Relaxed structures: Pnma LaAsTe(101) on F-43m InP(100)

2 cells of LaAsTe(101) on 6 of InP(100), with [010] along [01-1]; the film is strained by −0.5% and −4.2% in the plane and +2.1% along its normal. The learned potential PET-MAD placed the film on the substrate, for up to three pairs of terminations. DFT then relaxed up to 6 Å on each side of the interface, with the rest of the substrate held and the rest of the film rigid, and the same atoms of each slab alone.

The interface (32 As, 48 In, 32 La, 48 P and 32 Te atoms), relaxed in r2SCAN+rVV10:
192
Lattice="0 8.3241 0 -12.4861 -4.162 0 0 0 64" pbc="T T F"
In -8.325 0.005 7.762
In -0.001 0.005 7.762
In -4.163 4.167 7.762
P -8.323 -2.378 7.967
P -4.161 1.784 7.967
P -8.323 2.387 7.97
P 0.001 2.387 7.97
P 0.001 5.946 7.967
P -4.161 6.549 7.97
In -10.404 -2.082 9.522
In -6.247 -2.082 9.523
In -10.409 2.08 9.523
In -6.242 2.08 9.522
In -2.084 2.08 9.523
In -2.08 6.242 9.522
P -10.398 -0.002 11.011
P -6.25 -0.001 11.011
P -2.074 -0.002 11.011
P -10.412 4.161 11.011
P -6.236 4.16 11.011
P -2.088 4.161 11.011
In -8.324 0 12.474
In -4.162 0 12.474
In 0 0 12.474
In -8.324 4.162 12.474
In -4.162 4.162 12.474
In 0 4.162 12.474
P -8.324 -2.081 13.946
P -8.324 2.081 13.946
P -4.162 2.081 13.946
P 0 2.081 13.946
P -4.162 6.243 13.946
P 0 6.243 13.946
In -10.405 -2.081 15.417
In -6.243 -2.081 15.417
In -10.405 2.081 15.417
In -6.243 2.081 15.417
In -2.081 2.081 15.417
In -2.081 6.243 15.417
P -10.405 0 16.889
P -6.243 0 16.889
P -2.081 0 16.889
P -10.405 4.162 16.889
P -6.243 4.162 16.889
P -2.081 4.162 16.889
In -8.324 0 18.36
In -4.162 0 18.36
In 0 0 18.36
In -8.324 4.162 18.36
In -4.162 4.162 18.36
In 0 4.162 18.36
P -8.324 -2.081 19.832
P -8.324 2.081 19.832
P -4.162 2.081 19.832
P 0 2.081 19.832
P -4.162 6.243 19.832
P 0 6.243 19.832
In -10.405 -2.081 21.303
In -6.243 -2.081 21.303
In -10.405 2.081 21.303
In -6.243 2.081 21.303
In -2.081 2.081 21.303
In -2.081 6.243 21.303
P -10.405 0 22.775
P -6.243 0 22.775
P -2.081 0 22.775
P -10.405 4.162 22.775
P -6.243 4.162 22.775
P -2.081 4.162 22.775
In -8.324 0 24.246
In -4.162 0 24.246
In 0 0 24.246
In -8.324 4.162 24.246
In -4.162 4.162 24.246
In 0 4.162 24.246
P -4.027 2.066 25.631
P -4.03 6.258 25.633
P -0.006 2.089 25.743
P -0.007 6.232 25.745
P -8.407 -2.073 25.767
P -8.407 2.073 25.767
In -6.142 2.082 26.984
In -6.146 6.252 26.988
In -10.513 -2.015 27.323
In -10.513 1.996 27.324
In -2.045 2.114 27.287
In -2.047 6.199 27.289
P -5.711 4.167 28.433
P -6.463 0.009 28.473
P -2.609 4.154 28.714
P -1.754 -0.006 28.81
In -8.09 4.155 28.754
P -10.565 4.151 28.901
In -4.135 0.001 29.038
P -10.666 -0.014 29.071
In -0.618 4.141 30.175
La -10.06 -2.086 31.366
La -10.057 2.03 31.364
Te -7.648 -0.032 31.546
Te -7.681 4.131 31.615
Te -0.659 2.036 32.177
Te -0.655 6.235 32.184
As -3.851 -0.026 33.315
As -3.845 4.137 33.315
La -6.303 -2.081 33.46
La -6.303 2.022 33.46
As -10.802 -0.031 33.703
As -10.776 4.131 33.742
As -9.378 -2.111 34.389
As -9.378 2.048 34.388
La -1.227 4.13 34.737
La -1.233 -0.032 34.761
As -3.672 2.053 34.925
As -3.672 6.205 34.926
Te -6.958 -0.027 35.786
Te -6.956 4.135 35.762
La -9.979 -0.039 36.842
La -9.979 4.123 36.842
Te -12.399 -2.117 36.917
Te -12.399 2.045 36.917
Te -3.127 -0.028 37.639
Te -3.127 4.134 37.639
La -5.545 2.059 37.714
La -5.545 6.221 37.714
Te -8.573 -2.099 38.851
Te -8.573 2.063 38.851
As -11.79 -0.061 39.681
La -1.736 2.022 39.712
As -11.79 4.101 39.681
La -1.736 6.184 39.712
As -6.169 -0.073 40.156
As -6.169 4.089 40.156
As -4.761 2.1 40.81
As -4.761 6.262 40.81
As -11.622 -2.092 41.288
La -9.193 -0.009 41.259
As -11.622 2.07 41.288
La -9.193 4.153 41.259
Te -2.365 -0.049 42.115
Te -2.365 4.113 42.115
Te -7.809 -2.117 43.331
La -5.39 -0.039 43.257
Te -7.809 2.046 43.331
La -5.39 4.123 43.257
Te -11.024 -0.028 44.053
La -0.955 2.059 44.129
Te -11.024 4.134 44.053
La -0.955 6.221 44.129
Te -3.983 2.063 45.266
Te -3.983 6.225 45.266
La -9.632 -2.14 46.126
As -7.2 -0.061 46.096
La -9.632 2.022 46.126
As -7.2 4.101 46.096
As -1.58 -0.073 46.571
As -1.58 4.089 46.571
As -0.172 2.1 47.225
As -0.172 6.262 47.225
As -7.032 -2.092 47.702
La -4.604 -0.009 47.674
As -7.032 2.07 47.702
La -4.604 4.153 47.674
Te -10.262 -0.049 48.53
Te -10.262 4.113 48.53
La -0.8 -0.039 49.672
Te -3.22 2.046 49.746
La -0.8 4.123 49.672
Te -3.22 6.207 49.746
La -8.852 -2.103 50.544
Te -6.434 -0.028 50.468
La -8.852 2.059 50.544
Te -6.434 4.134 50.468
Te -11.891 -2.115 51.713
Te -11.891 2.047 51.713
As -2.573 -0.035 52.558
La -5.069 2.045 52.63
As -2.573 4.127 52.558
La -5.069 6.207 52.63
As -9.541 -0.024 52.879
As -9.541 4.138 52.879
As -8.085 -2.103 53.558
As -8.085 2.059 53.558
As -2.464 2.048 54.101
La -0.029 4.134 54.12
As -2.464 6.21 54.101
La -0.029 8.296 54.12
Te -5.733 -0.039 55.015
Te -5.733 4.123 55.015
La -8.772 -0.018 55.691
La -8.772 4.144 55.691
Te -11.122 -2.1 56.277
Te -11.122 2.062 56.277

The strained slab of Pnma LaAsTe(101) alone (32 As, 32 La and 32 Te atoms), relaxed in r2SCAN+rVV10:
96
Lattice="0 8.3241 0 -12.4861 -4.162 0 0 0 38.4" pbc="T T F"
Te -7.626 -0.044 6.608
Te -7.626 4.118 6.608
La -9.972 -2.126 7.124
La -9.972 2.036 7.124
Te -0.498 2.038 7.923
Te -0.498 6.2 7.923
As -3.86 -0.041 8.784
La -6.323 2.04 8.821
As -3.86 4.121 8.784
La -6.323 6.202 8.821
As -10.766 -0.047 9.288
As -10.766 4.115 9.288
As -9.29 -2.126 9.972
As -9.29 2.036 9.972
La -1.246 -0.045 10.297
La -1.246 4.117 10.297
As -3.738 2.039 10.389
As -3.738 6.201 10.389
Te -6.907 -0.039 11.215
Te -6.907 4.123 11.215
Te -12.369 -2.128 12.428
La -9.949 -0.051 12.354
Te -12.369 2.034 12.428
La -9.949 4.111 12.354
Te -3.097 -0.04 13.15
La -5.515 2.047 13.226
Te -3.097 4.122 13.15
La -5.515 6.209 13.226
Te -8.543 -2.111 14.363
Te -8.543 2.051 14.363
As -11.76 -0.073 15.193
La -1.706 2.01 15.223
As -11.76 4.089 15.193
La -1.706 6.172 15.223
As -6.139 -0.085 15.668
As -6.139 4.077 15.668
As -4.731 2.088 16.322
As -4.731 6.25 16.322
As -11.592 -2.104 16.799
La -9.163 -0.021 16.77
As -11.592 2.058 16.799
La -9.163 4.141 16.77
Te -2.335 -0.061 17.627
Te -2.335 4.101 17.627
Te -7.779 -2.128 18.843
La -5.36 -0.051 18.769
Te -7.779 2.034 18.843
La -5.36 4.111 18.769
Te -10.993 -0.04 19.565
La -0.925 2.047 19.64
Te -10.993 4.122 19.565
La -0.925 6.209 19.64
Te -3.953 2.051 20.777
Te -3.953 6.213 20.777
La -9.602 -2.152 21.638
As -7.17 -0.073 21.607
La -9.602 2.01 21.638
As -7.17 4.089 21.607
As -1.55 -0.085 22.082
As -1.55 4.077 22.082
As -0.142 2.088 22.736
As -0.142 6.25 22.736
As -7.002 -2.104 23.214
La -4.574 -0.021 23.185
As -7.002 2.058 23.214
La -4.574 4.141 23.185
Te -10.232 -0.061 24.042
Te -10.232 4.101 24.042
La -0.77 -0.051 25.183
La -0.77 4.111 25.183
Te -3.19 2.034 25.257
Te -3.19 6.196 25.257
Te -6.404 -0.04 25.98
Te -6.404 4.122 25.98
La -8.822 -2.115 26.055
La -8.822 2.047 26.055
Te -11.861 -2.126 27.224
Te -11.861 2.036 27.224
As -2.543 -0.047 28.069
La -5.039 2.033 28.142
As -2.543 4.116 28.069
La -5.039 6.195 28.142
As -9.511 -0.036 28.391
As -9.511 4.126 28.391
As -8.055 -2.115 29.069
As -8.055 2.047 29.069
As -2.434 2.036 29.613
La 0.001 4.122 29.631
As -2.434 6.198 29.613
La 0.001 8.284 29.631
Te -5.703 -0.05 30.526
Te -5.703 4.112 30.526
La -8.742 -0.03 31.202
La -8.742 4.133 31.202
Te -11.092 -2.112 31.788
Te -11.092 2.05 31.788

The interface (32 As, 48 In, 32 La, 48 P and 32 Te atoms), relaxed in r2SCAN+rVV10:
192
Lattice="0 8.3241 0 -12.4861 -4.162 0 0 0 64" pbc="T T F"
P -8.32 -2.136 6.876
P -12.482 2.026 6.876
P -4.158 2.026 6.876
In -9.93 -2.075 8.699
In -6.722 -2.071 8.709
In -10.884 2.091 8.709
In -5.768 2.087 8.699
In -2.56 2.091 8.709
In -1.606 6.25 8.699
P -10.405 0.005 10.107
P -6.248 0.008 10.11
P -2.081 0.005 10.107
P -10.41 4.17 10.11
P -6.243 4.167 10.107
P -2.086 4.17 10.11
In -8.328 0.025 11.605
In -4.164 -0.025 11.601
In -0.003 0.025 11.605
In -8.326 4.137 11.601
In -0.002 4.137 11.601
In -4.165 4.187 11.605
P -8.324 -2.081 13.07
P -8.324 2.081 13.07
P -4.162 2.081 13.07
P 0 2.081 13.07
P -4.162 6.243 13.07
P 0 6.243 13.07
In -10.405 -2.081 14.541
In -6.243 -2.081 14.541
In -10.405 2.081 14.541
In -6.243 2.081 14.541
In -2.081 2.081 14.541
In -2.081 6.243 14.541
P -10.405 0 16.013
P -6.243 0 16.013
P -2.081 0 16.013
P -10.405 4.162 16.013
P -6.243 4.162 16.013
P -2.081 4.162 16.013
In -8.324 0 17.484
In -4.162 0 17.484
In 0 0 17.484
In -8.324 4.162 17.484
In -4.162 4.162 17.484
In 0 4.162 17.484
P -8.324 -2.081 18.956
P -8.324 2.081 18.956
P -4.162 2.081 18.956
P 0 2.081 18.956
P -4.162 6.243 18.956
P 0 6.243 18.956
In -10.405 -2.081 20.427
In -6.243 -2.081 20.427
In -10.405 2.081 20.427
In -6.243 2.081 20.427
In -2.081 2.081 20.427
In -2.081 6.243 20.427
P -10.405 0 21.899
P -6.243 0 21.899
P -2.081 0 21.899
P -10.405 4.162 21.899
P -6.243 4.162 21.899
P -2.081 4.162 21.899
In -8.324 0 23.37
In -4.162 0 23.37
In 0 0 23.37
In -8.324 4.162 23.37
In -4.162 4.162 23.37
In 0 4.162 23.37
P -8.324 -2.081 24.842
P -8.324 2.081 24.842
P -4.162 2.081 24.842
P 0 2.081 24.842
P -4.162 6.243 24.842
P 0 6.243 24.842
In -10.41 -2.114 26.302
In -10.417 2.115 26.298
In -6.232 2.105 26.349
In -2.083 2.078 26.278
In -6.23 6.17 26.345
In -2.074 6.237 26.322
P -10.522 0.01 27.715
P -6.215 -0.032 27.808
P -2.088 0.025 27.787
P -2.078 4.127 27.791
P -10.442 4.151 27.791
P -6.345 4.136 27.891
In -8.419 0.284 29.029
In -0.016 0.496 29.205
In -4.192 4.242 29.227
In -4.139 -0.084 29.307
In -0.033 3.674 29.266
In -8.517 4.535 29.455
P -3.305 6.202 30.601
P -8.735 2.091 30.678
P -12.226 -2.101 31.078
Te -4.498 2.036 31.418
La -7.423 0.069 32.378
La -7.297 3.913 32.402
Te -5.025 6.206 32.397
Te -10.284 -0.12 33.453
Te -10.207 4.178 33.454
As -0.978 2.031 34.159
As -1.033 6.198 34.179
La -3.445 -0.004 34.272
La -3.429 4.079 34.27
As -7.977 -2.189 34.623
As -7.887 1.993 34.734
As -6.455 -0.052 35.293
As -6.44 4.084 35.332
La -10.876 2.025 35.728
La -10.91 -2.14 35.8
As -0.9 -0.082 35.793
As -0.895 4.138 35.795
Te -4.032 2.036 36.639
Te -4.05 6.193 36.611
La -7.079 -2.146 37.767
Te -9.498 -0.061 37.841
La -7.079 2.017 37.767
Te -9.498 4.101 37.841
La -2.644 -0.047 38.639
Te -0.226 2.028 38.563
La -2.644 4.115 38.639
Te -0.226 6.19 38.563
Te -5.672 -0.043 39.776
Te -5.672 4.119 39.776
As -8.889 -2.167 40.606
La -11.321 -0.084 40.636
As -8.889 1.995 40.606
La -11.321 4.078 40.636
As -3.269 1.983 41.081
As -3.269 6.145 41.081
As -1.86 -0.006 41.735
As -1.86 4.156 41.735
As -8.721 -0.036 42.212
La -6.293 2.047 42.184
As -8.721 4.126 42.212
La -6.293 6.209 42.184
Te -11.951 -2.155 43.04
Te -11.951 2.007 43.04
La -2.489 2.017 44.182
La -2.489 6.179 44.182
Te -4.909 -0.061 44.256
Te -4.909 4.101 44.256
Te -8.123 -2.134 44.978
Te -8.123 2.028 44.978
La -10.541 -0.047 45.053
La -10.541 4.115 45.053
Te -1.083 -0.043 46.191
Te -1.083 4.119 46.191
As -4.3 1.995 47.02
As -4.3 6.157 47.02
La -6.732 -0.084 47.051
La -6.732 4.078 47.051
As -11.165 -2.179 47.495
As -11.165 1.983 47.495
As -9.757 -0.006 48.15
As -9.757 4.156 48.15
As -4.132 -0.036 48.627
La -1.703 2.047 48.598
As -4.132 4.126 48.627
La -1.703 6.209 48.598
Te -7.361 -2.155 49.455
Te -7.361 2.007 49.455
La -10.386 -2.145 50.596
La -10.386 2.017 50.596
Te -0.319 -0.061 50.67
Te -0.319 4.101 50.67
Te -3.533 2.028 51.393
Te -3.533 6.19 51.393
La -5.951 -0.047 51.468
La -5.951 4.115 51.468
Te -8.99 -0.059 52.638
Te -8.99 4.103 52.638
As -12.159 -2.141 53.482
As -12.159 2.021 53.482
La -2.169 -0.061 53.555
La -2.169 4.101 53.555
As -6.641 -2.13 53.804
As -6.641 2.032 53.804
As -5.184 -0.047 54.483
As -5.184 4.115 54.483
La -9.614 -2.134 55.045
As -12.049 -0.059 55.026
La -9.614 2.028 55.045
As -12.049 4.103 55.026
Te -2.833 2.017 55.939
Te -2.833 6.179 55.939
La -5.872 2.038 56.615
La -5.872 6.2 56.615
Te -8.222 -0.044 57.201
Te -8.222 4.118 57.201
